Relaxed crystal structures

Li5Ni2O2F5 (I4/mmm), relaxed in r2SCAN+U:
{"group": "I4/mmm", "cell": {"a": 2.902, "c": 28.329}, "sites": [["Li", "2a", 0, 0, 0], ["Li", "4e", 0, 0, 0.14], ["Li", "4e", 0, 0, 0.4311], ["Ni", "4e", 0, 0, 0.2864], ["O", "4e", 0, 0, 0.2123], ["F", "2b", 0, 0, 0.5], ["F", "4e", 0, 0, 0.0693], ["F", "4e", 0, 0, 0.3621]]}
